Relaxed structures from a DFT study of BF adsorbed on Rh(111)

They can include metastable forms and reference structures, such as a clean host or a free molecule. Learned potentials proposed many of the starting structures, and made any amorphous part.

A slab (BFRh64), relaxed in rev-vdW-DF2 with the first 32 atoms held:
66
Lattice="10.7803 0 0 -5.3901 9.336 0 0 0 22.5" pbc="T T F"
Rh 0 1.556 6
Rh 2.695 1.556 6
Rh 5.39 1.556 6
Rh 8.085 1.556 6
Rh -1.347 3.89 6
Rh 1.347 3.89 6
Rh 4.043 3.89 6
Rh 6.738 3.89 6
Rh -2.695 6.224 6
Rh 0 6.224 6
Rh 2.695 6.224 6
Rh 5.39 6.224 6
Rh -4.043 8.558 6
Rh -1.348 8.558 6
Rh 1.348 8.558 6
Rh 4.043 8.558 6
Rh 1.347 0.778 8.2
Rh 4.043 0.778 8.2
Rh 6.738 0.778 8.2
Rh 9.433 0.778 8.2
Rh 0 3.112 8.2
Rh 2.695 3.112 8.2
Rh 5.39 3.112 8.2
Rh 8.085 3.112 8.2
Rh -1.347 5.446 8.2
Rh 1.347 5.446 8.2
Rh 4.043 5.446 8.2
Rh 6.738 5.446 8.2
Rh -2.695 7.78 8.2
Rh 0 7.78 8.2
Rh 2.695 7.78 8.2
Rh 5.39 7.78 8.2
Rh 2.693 0.001 10.368
Rh 10.773 0.001 10.367
Rh 1.343 2.34 10.367
Rh 4.037 2.337 10.369
Rh 6.733 2.335 10.365
Rh 9.427 2.337 10.367
Rh -2.698 4.672 10.365
Rh 0.003 4.672 10.365
Rh 2.684 4.672 10.361
Rh 5.383 4.672 10.365
Rh -1.348 7.01 10.361
Rh 1.341 7.006 10.381
Rh 4.034 7.01 10.361
Rh 6.733 7.005 10.368
Rh -0.007 9.332 10.361
Rh 2.694 9.331 10.365
Rh -0.007 1.56 12.531
Rh 2.688 1.563 12.532
Rh 5.386 1.56 12.534
Rh 8.076 1.562 12.535
Rh -1.357 3.895 12.535
Rh 1.341 3.873 12.533
Rh 4.034 3.894 12.534
Rh 6.73 3.895 12.528
Rh -2.7 6.226 12.533
Rh 5.383 6.229 12.534
Rh -4.053 8.561 12.532
Rh -1.377 8.575 12.532
Rh 4.054 8.572 12.533
Rh -0.046 6.21 12.59
Rh 2.731 6.203 12.59
Rh 1.336 8.605 12.59
B 1.348 7.003 13.951
F 1.344 7.005 15.269

A slab (BFRh64), relaxed in rev-vdW-DF2 with the first 32 atoms held:
66
Lattice="10.7803 0 0 -5.3901 9.336 0 0 0 22.5" pbc="T T F"
Rh 0 1.556 6
Rh 2.695 1.556 6
Rh 5.39 1.556 6
Rh 8.085 1.556 6
Rh -1.347 3.89 6
Rh 1.347 3.89 6
Rh 4.043 3.89 6
Rh 6.738 3.89 6
Rh -2.695 6.224 6
Rh 0 6.224 6
Rh 2.695 6.224 6
Rh 5.39 6.224 6
Rh -4.043 8.558 6
Rh -1.348 8.558 6
Rh 1.348 8.558 6
Rh 4.043 8.558 6
Rh 1.347 0.778 8.2
Rh 4.043 0.778 8.2
Rh 6.738 0.778 8.2
Rh 9.433 0.778 8.2
Rh 0 3.112 8.2
Rh 2.695 3.112 8.2
Rh 5.39 3.112 8.2
Rh 8.085 3.112 8.2
Rh -1.347 5.446 8.2
Rh 1.347 5.446 8.2
Rh 4.043 5.446 8.2
Rh 6.738 5.446 8.2
Rh -2.695 7.78 8.2
Rh 0 7.78 8.2
Rh 2.695 7.78 8.2
Rh 5.39 7.78 8.2
Rh 1.351 2.342 10.347
Rh 6.723 2.342 10.345
Rh 4.037 6.996 10.347
Rh 2.685 0.005 10.367
Rh 5.39 0.004 10.367
Rh 8.086 0.007 10.38
Rh 10.77 0.006 10.377
Rh 4.037 2.338 10.369
Rh 9.427 2.33 10.38
Rh -0.006 4.667 10.368
Rh 2.692 4.67 10.37
Rh 5.384 4.671 10.369
Rh 8.082 4.666 10.367
Rh -1.354 7.006 10.361
Rh 1.346 7.008 10.368
Rh 6.728 7.008 10.367
Rh 2.678 1.56 12.529
Rh 5.389 1.559 12.528
Rh -1.358 3.917 12.542
Rh 1.337 3.889 12.528
Rh 4.036 3.894 12.534
Rh 6.734 3.89 12.528
Rh -2.703 6.228 12.528
Rh -0.007 6.228 12.529
Rh 2.69 6.234 12.528
Rh 5.378 6.236 12.529
Rh -4.032 8.552 12.543
Rh -1.355 8.563 12.528
Rh 1.319 8.553 12.542
Rh 0.009 1.566 12.6
Rh 8.056 1.573 12.609
Rh 4.038 8.546 12.601
B 9.42 0.786 14.007
F 9.423 0.784 15.322
